Relaxed structures from a DFT study of these cases:
- an O vacancy with 2 N in place of 2 O beside it near the interface of amorphous HfO2 on amorphous In2O3
- an O vacancy near the interface of amorphous HfO2 on amorphous In2O3

They can include metastable forms and reference structures, such as a clean host or a free molecule. Learned potentials proposed many of the starting structures, and made any amorphous part.

A periodic cell (Hf40In52N2O155, charge +1, net moment 1 μB), relaxed in r2SCAN:
249
Lattice="11 0 0 0 11 0 0 0 26.2338" pbc="T T T"
O 10.873 9.482 0.02
Hf 7.713 8.125 0.241
O 9.519 7.142 0.286
O 5.819 9.447 0.282
O 0 4.555 0.419
Hf 5.617 5.436 0.352
O 3.919 6.403 0.523
In 9.823 0.227 0.638
O 1.059 0.816 0.577
In 1.819 5.676 0.57
O 7.721 0.869 0.743
O 2.728 3.664 0.993
O 2.787 9.661 1.121
In 5.727 0.319 1.415
In 0.768 2.894 1.429
In 4.296 8.254 1.404
O 3.78 1.255 1.604
O 6.526 7.133 1.644
O 8.662 9.336 1.677
O 9.904 1.971 1.9
In 10.734 8.307 1.907
In 7.928 2.851 2.064
O 5.599 4.565 2.126
O 1.534 7.23 2.069
In 2.128 0.133 2.466
O 6.108 1.987 2.659
In 4.196 3.038 2.715
O 1.029 4.733 2.897
O 8.27 4.702 3.049
O 0.211 10.16 3.07
O 1.376 1.934 3.297
O 5.636 10.145 3.253
O 4.273 7.473 3.385
In 7.503 9.164 3.355
In 6.511 5.917 3.463
In 10.171 5.317 3.622
O 10.05 7.44 3.75
In 2.377 6.411 3.78
In 10.295 1.406 3.927
O 8.259 1.973 4.101
O 3.514 4.485 4.181
O 7.175 7.554 4.515
O 2.691 10.533 4.509
In 6.353 0.92 4.588
O 4.354 1.966 4.66
In 1.59 3.581 4.669
O 10.446 3.4 4.775
In 4.253 9.021 4.845
O 7.925 10.414 4.946
In 0.806 9.551 5.033
O 2.26 8.015 5.272
O 6.426 4.979 5.411
In 8.304 3.564 5.507
O 1.282 5.568 5.555
O 10.742 0.44 5.698
O 9.238 5.47 5.676
In 8.976 7.5 5.661
In 4.816 3.679 5.82
In 3.221 0.831 6.148
O 6.705 2.365 6.232
O 5.112 10.654 6.174
O 1.858 2.527 6.45
O 10.392 8.864 6.481
O 4.635 7.884 6.634
In 9.023 10.525 6.669
In 10.775 4.906 6.999
In 2.642 6.703 6.979
In 6.033 6.311 7.126
O 4.194 5.165 7.233
O 7.591 7.863 7.196
O 9.66 3.066 7.419
In 0.356 1.551 7.534
O 4.236 2.297 7.47
O 1.907 10.851 7.633
In 6.027 1.333 7.891
In 5.745 9.302 7.879
O 1.587 4.994 8.113
O 7.429 10.736 8.059
O 10.103 6.436 8.29
O 10.154 0.075 8.408
In 2.981 3.576 8.515
O 7.308 5.116 8.558
O 1.741 7.672 8.582
In 0.427 9.26 8.581
O 4.732 10.924 9.032
In 8.287 7.121 9.071
O 5.934 7.613 9.121
In 8.736 3.456 9.316
O 1.554 2.116 9.361
In 2.702 0.299 9.634
O 6.671 2.337 9.619
In 0.725 6.048 9.683
O 9.588 8.835 9.674
O 10.483 4.328 9.965
In 8.642 10.781 9.987
In 6.075 4.449 10.138
O 4.09 4.12 10.152
O 1.384 9.94 10.483
O 9.375 1.761 10.626
O 6.753 10.021 10.796
In 5.625 0.79 10.896
In 0.413 2.845 11.055
O 7.93 7.253 11.172
In 5.763 7.998 11.166
O 7.875 4.241 11.25
O 3.645 1.032 11.407
O 1.71 4.705 11.434
O 0.501 7.128 11.434
O 3.651 7.432 11.501
O 5.749 5.837 11.725
In 9.709 8.243 11.735
In 3.679 5.305 11.909
In 2.028 8.602 11.957
O 9.052 10.259 12.114
In 8.334 2.579 12.376
O 6.752 1.218 12.566
O 1 1.573 12.71
O 10.278 3.658 12.836
In 0.285 5.45 12.846
In 7.651 5.782 12.765
In 3.099 2.093 13.141
O 4.519 3.571 13.129
O 5.898 8.782 13.143
O 0.2 9.008 13.245
In 10.587 0.014 13.253
O 9.491 6.739 13.328
In 7.265 10.312 13.31
O 3.136 9.08 13.728
O 9.311 1.617 13.996
O 7.309 3.786 14.12
O 3.935 5.918 14.083
O 1.693 3.877 14.16
O 6.5 6.316 14.507
Hf 4.605 7.844 14.515
Hf 0.198 2.667 14.595
O 0.769 6.357 14.654
N 3.688 0.754 14.778
Hf 5.369 4.426 14.756
Hf 10.34 7.862 14.936
O 8.768 9.304 14.889
O 0.486 0.549 15.098
In 2.152 10.28 15.109
O 7.051 0.522 15.211
Hf 8.083 2.42 15.54
Hf 2.432 5.599 15.544
O 9.792 3.764 15.641
O 0.891 8.743 15.795
O 3.635 3.895 15.937
O 5.886 8.508 15.913
O 6.005 2.784 16.2
O 9.133 6.6 16.157
N 3.249 7.432 16.179
Hf 5.197 0.954 16.266
Hf 7.065 7.032 16.458
O 9.229 1.11 16.612
O 0.994 2.458 16.554
Hf 8.246 10.324 16.61
O 5.718 5.466 16.677
Hf 9.42 4.875 17.277
O 10.212 9.881 17.294
Hf 0.156 0.751 17.408
O 8.067 3.401 17.432
O 1.739 5.092 17.378
O 1.907 10.464 17.432
Hf 2.028 8.345 17.451
O 6.254 10.76 17.471
Hf 2.598 3.176 17.619
O 3.83 1.251 17.651
O 7.931 8.51 17.689
Hf 6.281 4.159 18.016
O 0.38 7.339 18.133
O 7.651 5.768 18.257
O 4.437 3.564 18.533
O 10.591 4.429 18.784
O 1.526 1.586 18.912
Hf 9.894 8.67 18.913
O 8.377 10.503 18.884
O 10.123 1.525 19.077
Hf 6.552 9.677 19.127
O 2.979 9.05 19.198
Hf 2.972 0.135 19.32
O 5.828 7.824 19.277
Hf 1.144 5.793 19.42
O 3.051 6.361 19.513
O 2.128 3.859 19.618
O 4.931 10.61 19.938
O 8.943 7.312 19.99
Hf 0.247 2.897 20.125
O 6.147 4.507 20.108
Hf 7.107 6.441 20.288
O 10.511 9.95 20.292
Hf 8.926 0.64 20.47
Hf 4.115 3.636 20.515
Hf 3.985 7.73 20.457
O 7.185 1.804 20.614
O 0.443 7.448 20.633
O 3.733 1.672 20.712
O 7.151 10.206 21.09
O 0.28 4.901 21.179
O 1.953 10.757 21.191
O 8.448 5.14 21.278
O 9.581 2.506 21.356
O 5.437 6.768 21.498
Hf 5.628 0.749 21.564
Hf 0.864 9.109 21.747
Hf 7.449 3.506 21.842
O 3.205 4.704 21.946
Hf 9.878 6.546 21.876
O 1.104 2.458 21.973
O 2.769 8.073 22.019
O 7.786 7.564 22.09
O 5.367 2.842 22.162
O 9.293 0.134 22.408
O 10.007 8.536 22.658
O 4.244 10.927 22.745
Hf 2.454 1.047 22.824
Hf 8.036 9.557 22.916
Hf 1.323 4.434 23.01
O 6.431 4.827 23.138
O 0.687 6.465 23.165
Hf 10.219 1.789 23.306
Hf 6.408 6.839 23.418
O 6.765 0.342 23.522
O 8.195 2.803 23.534
Hf 4.426 4.384 23.608
O 6.145 8.861 23.667
O 0.795 0.588 23.809
O 2.992 2.808 23.802
O 1.159 9.037 23.828
O 9.281 6.265 23.93
O 4.509 6.434 23.941
O 10.765 3.652 24.003
Hf 2.598 7.301 23.995
O 2.491 5.207 24.499
Hf 5.008 10.307 24.563
Hf 10.469 7.877 24.706
O 8.575 9.009 24.825
O 3.12 0.427 24.876
O 3.516 8.902 24.919
O 9.352 1.14 25.038
Hf 7.417 1.78 25.12
In 9.413 4.734 25.354
O 6.885 6.547 25.412
O 5.004 3.864 25.487
O 5.477 1.116 25.607
O 1.272 7.346 25.606
Hf 1.784 10.078 25.583
In 3.548 2.234 25.882
O 7.818 3.615 26.209

A periodic cell (Hf40In52N2O155, charge +1, net moment 1 μB), relaxed in r2SCAN:
249
Lattice="11 0 0 0 11 0 0 0 26.2338" pbc="T T T"
O 10.873 9.496 0.014
Hf 7.704 8.149 0.228
Hf 5.589 5.481 0.349
O 9.511 7.147 0.266
O 5.818 9.465 0.256
O 10.993 4.582 0.433
O 3.897 6.45 0.524
In 9.823 0.24 0.623
O 1.063 0.835 0.563
In 1.805 5.712 0.606
O 7.726 0.879 0.734
O 2.725 3.69 0.98
O 2.788 9.692 1.098
In 5.73 0.342 1.394
In 0.774 2.909 1.419
In 4.295 8.293 1.421
O 3.785 1.28 1.586
O 6.519 7.167 1.647
O 8.669 9.345 1.667
O 9.915 1.981 1.882
In 10.732 8.335 1.911
In 7.941 2.863 2.056
O 5.587 4.598 2.117
O 1.533 7.273 2.097
In 2.137 0.15 2.455
O 6.111 2.013 2.64
In 4.195 3.059 2.708
O 1.05 4.768 2.901
O 8.274 4.716 3.042
O 0.213 10.186 3.083
O 5.646 10.152 3.216
O 1.392 1.953 3.286
In 7.504 9.159 3.342
O 4.265 7.492 3.39
In 6.519 5.924 3.461
In 10.178 5.323 3.621
O 10.031 7.443 3.735
In 2.375 6.43 3.807
In 10.307 1.394 3.906
O 8.272 1.971 4.08
O 3.518 4.495 4.187
O 7.17 7.561 4.52
O 2.706 10.537 4.492
In 6.366 0.925 4.558
O 4.363 1.975 4.643
O 10.448 3.398 4.73
In 1.589 3.594 4.677
In 4.264 9.022 4.856
O 7.942 10.414 4.925
In 0.83 9.574 5.053
O 2.27 8.025 5.308
O 6.445 4.982 5.408
In 8.336 3.559 5.502
O 1.291 5.569 5.586
O 10.754 0.454 5.697
O 9.271 5.469 5.696
In 8.982 7.498 5.652
In 4.831 3.684 5.81
In 3.237 0.84 6.126
O 5.14 10.655 6.136
O 6.72 2.369 6.201
O 1.866 2.539 6.46
O 10.402 8.86 6.476
O 4.659 7.875 6.637
In 9.04 10.528 6.651
In 2.659 6.704 7.016
In 10.791 4.922 7.058
In 6.057 6.293 7.136
O 4.213 5.154 7.242
O 7.62 7.854 7.205
O 9.676 3.056 7.4
In 0.371 1.544 7.546
O 4.254 2.287 7.453
O 1.922 10.842 7.591
In 6.047 1.313 7.839
In 5.797 9.278 7.857
O 7.459 10.731 8.041
O 1.619 5.015 8.154
O 10.147 6.474 8.328
O 10.18 0.044 8.404
In 2.99 3.558 8.502
O 7.326 5.101 8.568
O 1.767 7.675 8.635
In 0.392 9.204 8.598
O 4.763 10.88 8.965
In 8.31 7.11 9.095
O 5.959 7.572 9.1
In 8.746 3.419 9.312
O 1.577 2.095 9.374
In 2.715 0.249 9.57
O 6.693 2.318 9.573
O 9.593 8.812 9.737
In 0.742 6.041 9.753
O 10.516 4.289 9.892
In 8.69 10.764 9.99
In 6.077 4.422 10.139
O 4.088 4.059 10.169
O 1.377 9.938 10.487
O 9.405 1.746 10.63
In 5.686 0.728 10.804
O 6.805 9.966 10.765
In 0.461 2.891 11.084
In 5.765 7.924 11.132
O 7.887 4.218 11.237
O 7.921 7.213 11.193
O 3.707 0.905 11.315
O 3.658 7.353 11.403
O 1.647 4.766 11.492
O 0.455 7.16 11.497
O 5.738 5.766 11.764
In 3.651 5.242 11.917
In 9.659 8.244 11.851
In 2.046 8.543 11.882
O 9.086 10.285 12.122
In 8.35 2.563 12.37
O 6.752 1.209 12.505
O 1.083 1.629 12.772
O 10.271 3.664 12.82
In 7.668 5.744 12.787
In 0.21 5.518 12.984
In 3.288 1.779 13.127
O 5.882 8.771 13.074
In 10.628 0.054 13.248
O 4.394 3.516 13.172
In 7.248 10.316 13.278
O 9.447 6.775 13.431
O 0.175 9.049 13.417
O 3.075 8.876 13.666
O 9.328 1.62 14.008
O 7.271 3.764 14.107
O 3.878 5.91 14.111
O 1.484 4.12 14.288
Hf 4.662 7.82 14.408
O 6.452 6.292 14.481
Hf 0.195 2.676 14.603
N 3.776 0.594 14.762
Hf 5.305 4.402 14.751
O 0.701 6.528 14.773
O 8.592 9.277 14.802
In 2.246 10.236 15.015
O 0.522 0.509 15.139
O 6.997 0.571 15.178
Hf 10.394 8.079 15.155
Hf 8.04 2.403 15.541
Hf 2.337 5.586 15.542
O 9.751 3.751 15.634
O 5.845 8.465 15.875
O 1.189 8.748 15.947
O 3.551 3.917 15.951
Hf 5.068 0.975 16.225
O 5.938 2.817 16.176
O 9.128 6.639 16.213
N 3.266 7.536 16.209
Hf 7.048 7.012 16.42
Hf 8.1 10.301 16.518
O 9.174 1.036 16.608
O 0.927 2.447 16.581
O 5.643 5.489 16.667
O 10.073 9.614 16.95
Hf 9.391 4.876 17.253
Hf 0.121 0.745 17.385
O 8.023 3.401 17.416
O 1.644 5.111 17.364
O 6.143 10.715 17.396
Hf 2.542 3.199 17.649
O 3.703 1.25 17.667
Hf 2.112 8.349 17.73
O 7.792 8.507 17.691
O 1.613 10.391 17.878
Hf 6.23 4.157 17.987
O 7.594 5.77 18.223
O 0.342 7.417 18.166
O 4.395 3.556 18.549
O 10.532 4.457 18.796
Hf 9.755 8.697 18.793
O 8.368 10.507 18.795
O 1.507 1.726 18.935
O 10.114 1.524 19.059
Hf 6.485 9.753 19.105
O 2.88 6.669 19.241
O 3.289 9.18 19.241
Hf 2.956 0.241 19.374
Hf 1.05 5.827 19.425
O 5.815 7.899 19.377
O 2.123 3.989 19.638
O 8.997 7.259 19.928
O 5.002 10.893 19.893
Hf 0.221 2.929 20.132
O 6.136 4.516 20.077
Hf 7.114 6.45 20.242
O 10.425 9.9 20.231
Hf 8.919 0.634 20.441
Hf 4.101 3.655 20.538
Hf 3.972 7.697 20.493
O 7.201 1.835 20.61
O 0.492 7.424 20.713
O 3.61 1.744 20.832
O 7.17 10.246 21.06
O 0.237 4.913 21.2
O 1.886 10.774 21.194
O 9.569 2.507 21.339
O 8.424 5.163 21.277
O 5.423 6.688 21.483
Hf 5.654 0.804 21.593
Hf 0.805 9.134 21.742
Hf 7.452 3.525 21.838
O 3.207 4.795 21.919
Hf 9.865 6.556 21.877
O 1.073 2.488 21.984
O 7.769 7.598 22.025
O 2.757 8.089 22.023
O 5.375 2.875 22.151
O 9.318 0.137 22.38
O 9.983 8.545 22.656
O 4.243 10.928 22.718
Hf 2.462 1.075 22.805
Hf 8.032 9.574 22.892
Hf 1.308 4.45 23.021
O 6.438 4.827 23.17
O 0.637 6.46 23.221
Hf 10.222 1.802 23.292
Hf 6.439 6.839 23.397
O 6.773 0.351 23.504
O 8.201 2.801 23.517
Hf 4.419 4.433 23.609
O 6.139 8.869 23.63
O 0.802 0.608 23.814
O 2.986 2.852 23.774
O 1.135 9.045 23.823
O 9.21 6.287 23.912
O 4.526 6.474 23.946
O 10.755 3.67 24.015
Hf 2.593 7.324 24.005
O 2.503 5.235 24.486
Hf 5.008 10.317 24.543
Hf 10.461 7.881 24.705
O 8.564 9.024 24.809
O 3.131 0.463 24.853
O 3.503 8.936 24.899
O 9.353 1.139 25.02
Hf 7.428 1.8 25.116
In 9.41 4.772 25.36
O 6.869 6.575 25.411
O 4.992 3.9 25.485
O 5.485 1.138 25.583
O 1.27 7.364 25.616
Hf 1.774 10.12 25.557
In 3.555 2.263 25.868
O 7.834 3.618 26.198

A periodic cell (Hf40In52N2O155, charge +3, net moment 1 μB), relaxed in r2SCAN:
249
Lattice="11 0 0 0 11 0 0 0 26.2338" pbc="T T T"
O 10.858 9.462 0.025
Hf 7.693 8.125 0.227
O 9.501 7.139 0.304
O 5.817 9.459 0.262
Hf 5.586 5.441 0.359
O 10.972 4.531 0.467
In 1.834 5.611 0.521
In 9.769 0.185 0.614
O 1.061 0.767 0.556
O 3.888 6.406 0.568
O 7.705 0.863 0.722
O 2.7 3.627 0.974
O 2.712 9.556 1.179
In 0.749 2.786 1.283
In 5.74 0.322 1.404
In 4.357 8.27 1.414
O 3.785 1.229 1.587
O 6.482 7.172 1.656
O 8.636 9.351 1.673
O 9.893 1.929 1.863
In 10.658 8.357 1.918
In 7.937 2.871 2.055
O 5.588 4.569 2.131
O 1.478 7.191 2.103
In 2.138 0.135 2.468
O 6.122 1.99 2.648
In 4.196 3.02 2.708
O 1.104 5.054 2.86
O 8.279 4.76 2.96
O 0.217 10.182 3.077
O 1.401 2.022 3.215
O 5.629 10.141 3.235
O 4.27 7.511 3.406
In 7.491 9.164 3.367
In 6.529 5.92 3.458
In 10.151 5.367 3.584
O 10.042 7.479 3.749
In 10.315 1.43 3.89
In 2.47 6.451 3.881
O 8.287 2.038 4.1
O 3.524 4.481 4.175
O 7.192 7.551 4.528
O 2.691 10.566 4.503
In 6.375 0.947 4.574
O 10.501 3.466 4.613
O 4.371 1.978 4.65
In 1.611 3.617 4.659
In 4.27 9.062 4.865
O 7.945 10.455 4.914
In 0.82 9.59 5.054
O 2.276 8.056 5.321
O 6.459 4.981 5.403
In 8.338 3.583 5.537
O 1.344 5.572 5.598
O 10.753 0.487 5.677
O 9.292 5.477 5.672
In 8.994 7.508 5.678
In 4.842 3.685 5.819
In 3.237 0.853 6.144
O 6.724 2.376 6.224
O 5.134 10.67 6.159
O 1.861 2.547 6.433
O 10.398 8.89 6.478
O 4.663 7.89 6.636
In 9.038 10.561 6.646
In 10.823 4.947 7.038
In 2.691 6.731 7.039
In 6.063 6.309 7.126
O 4.233 5.167 7.241
O 7.611 7.862 7.213
O 9.694 3.091 7.365
In 0.385 1.557 7.537
O 4.249 2.302 7.463
O 1.919 10.852 7.61
In 6.042 1.326 7.864
In 5.785 9.294 7.88
O 7.455 10.74 8.041
O 1.638 5.03 8.154
O 10.158 6.495 8.293
O 10.179 0.076 8.394
In 3.005 3.579 8.521
O 7.342 5.115 8.556
O 1.79 7.7 8.644
In 0.42 9.241 8.593
O 4.758 10.907 9
In 8.321 7.117 9.083
O 5.931 7.59 9.119
In 8.749 3.443 9.293
O 1.587 2.109 9.369
In 2.719 0.266 9.602
O 6.698 2.335 9.59
In 0.749 6.065 9.725
O 9.605 8.833 9.702
O 10.511 4.321 9.893
In 8.687 10.782 9.974
In 6.092 4.447 10.132
O 4.106 4.096 10.177
O 1.384 9.951 10.508
O 9.408 1.765 10.611
In 5.681 0.751 10.84
O 6.811 9.992 10.765
In 0.436 2.878 11.05
O 7.896 4.237 11.236
O 7.949 7.229 11.18
In 5.806 7.972 11.153
O 3.701 0.919 11.374
O 1.691 4.742 11.452
O 0.498 7.161 11.473
O 5.753 5.805 11.744
O 3.706 7.442 11.697
In 9.702 8.254 11.783
In 3.676 5.274 11.928
In 2.03 8.617 11.981
O 9.104 10.283 12.111
In 8.352 2.572 12.357
O 6.764 1.216 12.53
O 1.055 1.626 12.745
O 10.274 3.661 12.812
In 7.675 5.757 12.773
In 0.252 5.477 12.887
In 3.179 1.916 13.094
O 5.933 8.806 13.107
In 10.641 0.043 13.24
O 4.428 3.534 13.17
In 7.307 10.333 13.298
O 9.479 6.779 13.386
O 0.219 9.036 13.35
O 3.119 9.107 13.762
O 9.324 1.623 13.999
O 7.279 3.779 14.104
O 3.909 5.913 14.131
O 1.562 4.025 14.241
Hf 4.626 7.859 14.365
O 6.494 6.304 14.483
Hf 0.182 2.675 14.611
O 0.752 6.448 14.654
N 3.665 0.678 14.805
Hf 5.338 4.422 14.757
O 8.685 9.299 14.856
Hf 10.357 7.931 15.017
O 0.495 0.52 15.126
O 7.02 0.563 15.189
In 2.139 10.221 15.22
Hf 8.06 2.436 15.532
Hf 2.352 5.539 15.516
O 9.764 3.779 15.633
O 3.572 3.886 15.943
O 5.779 8.458 15.879
O 1.037 8.62 15.948
O 5.968 2.812 16.195
O 9.126 6.634 16.183
N 3.217 7.533 16.173
Hf 5.158 0.977 16.269
Hf 7.026 7.034 16.416
O 9.194 1.115 16.619
O 0.947 2.444 16.57
Hf 8.186 10.343 16.566
O 5.642 5.492 16.664
O 10.15 9.82 17.148
Hf 9.394 4.892 17.268
O 1.653 5.104 17.346
Hf 0.117 0.744 17.419
O 8.029 3.429 17.417
O 6.202 10.748 17.42
O 3.754 1.266 17.623
Hf 2.546 3.198 17.641
O 1.798 10.412 17.624
Hf 2.078 8.302 17.706
O 7.836 8.53 17.665
Hf 6.237 4.176 18.002
O 7.595 5.795 18.228
O 0.312 7.388 18.204
O 4.399 3.559 18.549
O 10.538 4.444 18.802
Hf 9.773 8.699 18.841
O 8.351 10.512 18.849
O 1.514 1.665 18.925
O 10.114 1.515 19.084
Hf 6.498 9.729 19.124
O 2.878 6.637 19.24
O 3.184 9.153 19.265
Hf 2.968 0.21 19.363
Hf 1.045 5.809 19.447
O 5.8 7.881 19.356
O 2.116 3.954 19.633
O 4.987 10.845 19.877
O 8.969 7.279 19.968
Hf 0.224 2.909 20.141
O 6.134 4.512 20.089
Hf 7.105 6.446 20.266
O 10.465 9.905 20.253
Hf 8.906 0.638 20.468
Hf 4.1 3.639 20.537
Hf 3.957 7.683 20.49
O 7.19 1.821 20.624
O 0.48 7.406 20.736
O 3.636 1.716 20.804
O 7.141 10.219 21.082
O 0.235 4.891 21.213
O 1.908 10.756 21.185
O 8.423 5.151 21.283
O 9.569 2.501 21.356
O 5.413 6.698 21.494
Hf 5.638 0.784 21.59
Hf 7.449 3.515 21.848
Hf 0.816 9.118 21.761
O 3.2 4.768 21.932
Hf 9.857 6.544 21.897
O 1.081 2.468 21.984
O 2.756 8.066 22.035
O 7.765 7.575 22.064
O 5.366 2.86 22.16
O 9.297 0.121 22.394
O 9.986 8.53 22.677
O 4.236 10.907 22.724
Hf 2.45 1.044 22.81
Hf 8.024 9.554 22.91
Hf 1.305 4.424 23.025
O 6.43 4.813 23.174
O 0.643 6.435 23.239
Hf 10.218 1.778 23.299
Hf 6.414 6.824 23.413
O 6.761 0.339 23.511
O 8.203 2.803 23.532
Hf 4.421 4.395 23.611
O 6.136 8.851 23.658
O 0.787 0.568 23.789
O 2.99 2.813 23.783
O 1.143 9.01 23.848
O 9.225 6.26 23.942
O 10.772 3.634 24.042
O 4.507 6.438 23.958
Hf 2.59 7.297 24.013
O 2.489 5.198 24.516
Hf 4.999 10.3 24.546
Hf 10.458 7.851 24.722
O 8.564 9.007 24.828
O 3.11 0.408 24.874
O 3.51 8.893 24.938
O 9.346 1.129 25.028
Hf 7.413 1.781 25.11
In 9.397 4.721 25.359
O 6.858 6.551 25.425
O 4.983 3.872 25.494
O 5.47 1.117 25.584
O 1.272 7.334 25.649
Hf 1.78 10.048 25.59
In 3.568 2.218 25.86
O 7.809 3.603 26.204

A periodic cell (Hf40In52N2O155, charge +4), relaxed in r2SCAN:
249
Lattice="11 0 0 0 11 0 0 0 26.2338" pbc="T T T"
O 10.881 9.518 0.023
O 5.841 9.531 0.222
Hf 5.434 5.603 0.26
O 9.495 7.178 0.275
Hf 7.684 8.206 0.253
O 1.067 0.867 0.545
O 10.926 4.613 0.509
O 3.756 6.59 0.505
In 9.805 0.254 0.622
O 7.727 0.896 0.729
In 1.715 5.769 0.817
O 2.697 3.746 0.954
O 2.804 9.763 1.109
In 0.772 2.897 1.348
In 5.725 0.407 1.368
In 4.305 8.374 1.485
O 3.787 1.35 1.56
O 6.401 7.318 1.665
O 8.671 9.374 1.689
O 9.92 1.997 1.864
In 10.714 8.422 1.948
In 7.959 2.896 2.022
O 5.514 4.71 2.026
O 1.526 7.426 2.197
In 2.159 0.208 2.465
O 6.114 2.095 2.614
In 4.198 3.132 2.674
O 1.082 4.902 2.909
O 8.233 4.744 3.049
O 0.205 10.275 3.105
O 5.616 10.21 3.185
O 1.401 2.022 3.256
In 7.447 9.189 3.333
In 6.459 5.968 3.416
O 4.232 7.539 3.455
In 10.151 5.36 3.562
O 10.022 7.475 3.737
In 10.322 1.434 3.885
In 2.355 6.526 3.897
O 8.286 1.999 4.059
O 3.535 4.53 4.185
In 6.374 0.974 4.516
O 7.142 7.579 4.506
O 2.708 10.567 4.48
O 4.372 1.997 4.618
In 1.607 3.649 4.645
O 10.465 3.464 4.694
In 4.252 9.06 4.905
O 7.913 10.431 4.927
In 0.833 9.639 5.064
In 8.319 3.622 5.434
O 6.435 5.007 5.37
O 2.256 8.1 5.453
O 1.36 5.606 5.633
In 8.973 7.542 5.604
O 10.75 0.507 5.693
O 9.273 5.512 5.691
In 4.833 3.7 5.789
In 3.241 0.886 6.084
O 5.149 10.672 6.139
O 6.731 2.405 6.179
O 1.877 2.606 6.457
O 10.408 8.895 6.492
In 9.039 10.576 6.629
O 4.661 7.874 6.675
In 10.822 4.952 7.002
In 6.081 6.289 7.091
In 2.695 6.749 7.121
O 7.632 7.859 7.182
O 4.235 5.156 7.258
O 9.727 3.098 7.404
In 0.37 1.588 7.521
O 4.258 2.268 7.455
O 1.923 10.868 7.542
In 6.065 1.304 7.787
In 5.84 9.276 7.825
O 7.481 10.728 8.06
O 1.63 5.088 8.192
O 10.226 6.502 8.317
O 10.186 0.076 8.389
In 2.985 3.586 8.435
O 7.373 5.102 8.542
In 0.396 9.229 8.53
O 1.865 7.727 8.912
In 8.359 7.08 9.027
O 4.807 10.852 8.96
O 5.991 7.564 9.082
In 8.773 3.383 9.297
O 1.569 2.154 9.365
In 2.75 0.345 9.471
O 6.745 2.302 9.529
O 9.619 8.801 9.715
In 0.684 5.995 9.804
O 10.484 4.293 9.985
In 8.746 10.763 9.982
O 4.124 4.026 10.11
In 6.117 4.401 10.083
O 1.353 10.066 10.393
In 5.732 0.715 10.748
O 9.45 1.718 10.679
O 6.88 9.944 10.829
In 0.458 2.872 11.121
In 5.966 7.89 11.088
O 3.742 0.918 11.228
O 7.895 4.169 11.234
O 8.006 7.11 11.161
In 2.22 8.463 11.279
O 1.655 4.788 11.54
O 0.508 7.217 11.57
O 3.863 7.294 11.624
O 5.781 5.708 11.76
In 9.674 8.207 11.795
In 3.7 5.081 11.874
O 9.163 10.201 12.151
In 8.362 2.544 12.386
O 6.767 1.19 12.471
O 1.086 1.626 12.839
In 7.68 5.65 12.795
O 10.282 3.693 12.884
In 3.349 1.688 13.07
O 4.408 3.446 13.134
In 0.262 5.567 13.05
O 5.912 8.706 13.07
In 7.239 10.303 13.239
In 10.609 0.065 13.303
O 2.835 8.86 13.316
O 9.462 6.751 13.427
Hf 4.366 7.736 13.84
O 9.335 1.596 14.034
O 0.165 9.187 13.951
O 7.263 3.664 14.133
O 3.803 5.789 14.082
O 1.372 4.216 14.369
O 6.423 6.19 14.463
N 3.811 0.441 14.632
Hf 0.145 2.678 14.654
Hf 5.296 4.293 14.742
In 2.11 10.223 14.68
O 8.341 9.109 14.774
O 0.732 6.681 15.009
O 7.012 0.478 15.155
Hf 10.079 7.934 15.164
O 0.565 0.557 15.259
Hf 2.325 5.516 15.543
Hf 8.001 2.297 15.581
O 9.671 3.688 15.68
O 3.49 3.763 15.895
O 4.877 7.989 15.885
N 3.476 7.687 16.02
O 5.896 2.717 16.146
Hf 4.968 0.898 16.198
O 8.881 6.47 16.167
O 2.832 8.963 16.215
Hf 6.833 6.855 16.389
Hf 8.082 10.202 16.516
O 9.224 0.914 16.62
O 0.859 2.538 16.654
O 5.478 5.334 16.671
O 9.954 9.161 16.853
Hf 9.268 4.803 17.292
Hf 0.156 0.793 17.428
O 1.842 5.125 17.42
O 7.168 8.527 17.353
O 6.181 10.829 17.412
O 7.959 3.284 17.477
O 3.506 1.04 17.566
Hf 2.555 3.137 17.652
Hf 6.167 4.043 18.011
Hf 2.285 8.336 18.025
O 0.541 7.364 18.083
O 7.463 5.722 18.168
O 1.249 10.119 18.151
O 4.411 3.276 18.568
O 10.565 4.482 18.736
O 8.476 10.243 18.751
Hf 10.101 8.71 18.949
O 10.082 1.539 19.037
O 1.499 1.677 18.959
Hf 6.481 9.734 19.082
O 2.95 6.682 19.325
Hf 1.103 5.781 19.399
Hf 2.959 0.248 19.497
O 5.765 7.928 19.507
O 3.316 9.186 19.483
O 2.142 3.953 19.63
O 8.922 7.363 19.715
O 5.029 10.958 19.843
O 6.058 4.54 20.044
Hf 0.205 2.931 20.139
Hf 7.109 6.472 20.23
Hf 8.922 0.592 20.432
O 10.438 10.004 20.415
O 7.216 1.842 20.579
Hf 4.113 3.628 20.55
O 0.409 7.558 20.584
Hf 4.017 7.614 20.711
O 3.572 1.719 20.874
O 7.193 10.26 21.013
O 0.257 4.959 21.154
O 8.443 5.182 21.195
O 9.574 2.512 21.316
O 1.896 10.763 21.262
Hf 5.685 0.798 21.592
O 5.496 6.638 21.594
Hf 7.487 3.52 21.813
O 3.256 4.863 21.858
Hf 9.854 6.59 21.892
Hf 0.834 9.151 21.862
O 1.069 2.512 21.977
O 7.83 7.605 21.966
O 5.394 2.875 22.113
O 2.72 8.02 22.146
O 9.262 0.195 22.396
O 9.991 8.573 22.699
O 4.254 10.916 22.697
Hf 2.491 1.102 22.83
Hf 8.029 9.599 22.892
Hf 1.31 4.484 23.004
O 6.498 4.804 23.169
O 0.546 6.471 23.207
Hf 10.229 1.82 23.293
O 6.77 0.333 23.471
O 8.218 2.785 23.48
Hf 6.619 6.798 23.466
Hf 4.454 4.479 23.577
O 6.158 8.834 23.601
O 3.008 2.897 23.732
O 0.807 0.597 23.797
O 9.08 6.307 23.877
O 1.147 9.024 23.92
O 10.762 3.711 24.013
O 4.667 6.458 24.119
Hf 2.635 7.328 24.169
O 2.548 5.262 24.389
Hf 5.04 10.32 24.534
O 3.154 0.51 24.835
Hf 10.445 7.904 24.752
O 8.54 9.041 24.815
O 3.519 8.98 24.946
O 9.372 1.15 25.015
Hf 7.448 1.827 25.113
In 9.404 4.817 25.369
O 5.503 1.174 25.543
O 4.986 3.937 25.463
O 6.93 6.562 25.496
O 1.208 7.261 25.649
Hf 1.785 10.202 25.579
In 3.581 2.321 25.845
O 7.886 3.589 26.166
